Relaxed structures: P-3m1 Ge2Sb2Te5(0001) on P-3m1 SnS2(0001)

3 cells of Ge2Sb2Te5(0001) on 4 of SnS2(0001), with [01-10] along [11-20]; the film is strained by −0.3% and −0.3% in the plane and +0.5% along its normal. The learned potential PET-MAD placed the film on the substrate, for up to three pairs of terminations. DFT then relaxed up to 6 Å on each side of the interface, with the rest of the substrate held and the rest of the film rigid, and the same atoms of each slab alone.

The interface (12 Ge, 32 S, 12 Sb, 16 Sn and 30 Te atoms), relaxed in r2SCAN+rVV10:
102
Lattice="7.3279 0 0 -3.6639 6.3461 0 0 0 69.12" pbc="T T F"
S 1.834 1.06 6.726
S 5.498 1.06 6.726
S 0.002 4.234 6.726
S 3.666 4.234 6.726
Sn 0.002 0.003 8.19
Sn 3.666 0.003 8.19
Sn -1.83 3.176 8.19
Sn 1.834 3.176 8.19
S 0 2.118 9.653
S 3.664 2.118 9.653
S -1.832 5.291 9.653
S 1.832 5.291 9.653
S 1.832 1.058 12.651
S 5.496 1.058 12.651
S 0 4.231 12.651
S 3.664 4.231 12.651
Sn 0 0 14.114
Sn 3.664 0 14.114
Sn -1.832 3.173 14.114
Sn 1.832 3.173 14.114
S 0 2.115 15.578
S 3.664 2.115 15.578
S -1.832 5.288 15.578
S 1.832 5.288 15.578
S 1.832 1.058 18.579
S 5.496 1.058 18.579
S 0 4.231 18.579
S 3.664 4.231 18.579
Sn 0 0 20.043
Sn 3.664 0 20.043
Sn -1.832 3.173 20.043
Sn 1.832 3.173 20.043
S 0 2.115 21.506
S 3.664 2.115 21.506
S -1.832 5.288 21.506
S 1.832 5.288 21.506
S 1.837 1.05 24.485
S 5.492 1.058 24.483
S 0.001 4.226 24.49
S 3.653 4.219 24.483
Sn 5.496 3.16 25.945
Sn -0.005 6.34 25.949
Sn 3.662 6.339 25.933
Sn 1.835 3.169 25.952
S 0.023 2.107 27.412
S 3.665 2.104 27.43
S -1.849 5.26 27.407
S 1.825 5.302 27.417
Te 6.041 1.925 30.785
Te 2.427 4.015 30.781
Te -1.23 6.194 30.794
Sb 3.634 1.934 32.497
Sb -0.03 4.046 32.485
Sb 3.63 6.162 32.48
Te 1.177 1.928 34.52
Te 4.863 4.058 34.523
Te 1.198 6.148 34.518
Ge 6.072 1.932 36.186
Ge 2.408 4.047 36.186
Ge -1.256 6.163 36.186
Te 3.632 1.929 37.911
Te -0.032 4.044 37.911
Te 3.632 6.16 37.911
Ge 1.185 1.933 39.639
Ge 4.848 4.048 39.639
Ge 1.185 6.163 39.639
Te 6.073 1.93 41.305
Te 2.409 4.045 41.305
Te -1.255 6.161 41.305
Sb 3.628 1.931 43.343
Sb -0.036 4.046 43.343
Sb 3.628 6.161 43.343
Te 1.189 1.927 45.051
Te 4.853 4.043 45.051
Te 1.189 6.158 45.051
Te 6.077 1.928 48.182
Te 2.413 4.044 48.182
Te -1.251 6.159 48.182
Sb 3.632 1.935 49.892
Sb -0.032 4.051 49.892
Sb 3.632 6.166 49.892
Te 1.19 1.928 51.93
Te 4.853 4.043 51.93
Te 1.19 6.158 51.93
Ge 6.072 1.932 53.596
Ge 2.408 4.047 53.596
Ge -1.256 6.163 53.596
Te 3.632 1.929 55.321
Te -0.032 4.044 55.321
Te 3.632 6.16 55.321
Ge 1.185 1.933 57.049
Ge 4.848 4.048 57.049
Ge 1.185 6.163 57.049
Te 6.074 1.931 58.712
Te 2.411 4.046 58.712
Te -1.253 6.161 58.712
Sb 3.631 1.935 60.733
Sb -0.033 4.05 60.733
Sb 3.631 6.166 60.733
Te 1.189 1.928 62.443
Te 4.853 4.044 62.443
Te 1.189 6.159 62.443

The strained slab of P-3m1 Ge2Sb2Te5(0001) alone (12 Ge, 12 Sb and 30 Te atoms), relaxed in r2SCAN+rVV10:
54
Lattice="7.3279 0 0 -3.6639 6.3461 0 0 0 44.8" pbc="T T F"
Te 6.075 1.928 6.565
Te 2.411 4.043 6.565
Te -1.252 6.159 6.565
Sb 3.632 1.929 8.27
Sb -0.033 4.044 8.269
Sb 3.631 6.16 8.269
Te 1.19 1.926 10.296
Te 4.854 4.042 10.296
Te 1.189 6.156 10.296
Ge 6.071 1.929 11.968
Ge 2.407 4.044 11.968
Ge -1.257 6.16 11.968
Te 3.631 1.926 13.694
Te -0.033 4.041 13.694
Te 3.631 6.157 13.694
Ge 1.183 1.93 15.421
Ge 4.847 4.045 15.421
Ge 1.183 6.16 15.421
Te 6.071 1.927 17.087
Te 2.407 4.042 17.087
Te -1.256 6.158 17.087
Sb 3.626 1.928 19.125
Sb -0.038 4.043 19.125
Sb 3.626 6.158 19.125
Te 1.187 1.924 20.833
Te 4.851 4.04 20.833
Te 1.187 6.155 20.833
Te 6.076 1.925 23.964
Te 2.412 4.041 23.964
Te -1.252 6.156 23.964
Sb 3.631 1.932 25.674
Sb -0.033 4.048 25.674
Sb 3.631 6.163 25.674
Te 1.188 1.925 27.712
Te 4.852 4.04 27.712
Te 1.188 6.155 27.712
Ge 6.071 1.929 29.378
Ge 2.407 4.044 29.378
Ge -1.257 6.16 29.378
Te 3.631 1.926 31.104
Te -0.033 4.041 31.104
Te 3.631 6.157 31.104
Ge 1.183 1.93 32.831
Ge 4.847 4.045 32.831
Ge 1.183 6.16 32.831
Te 6.073 1.928 34.494
Te 2.409 4.043 34.494
Te -1.255 6.159 34.494
Sb 3.63 1.932 36.515
Sb -0.035 4.047 36.515
Sb 3.629 6.163 36.515
Te 1.187 1.925 38.225
Te 4.851 4.041 38.225
Te 1.187 6.156 38.225
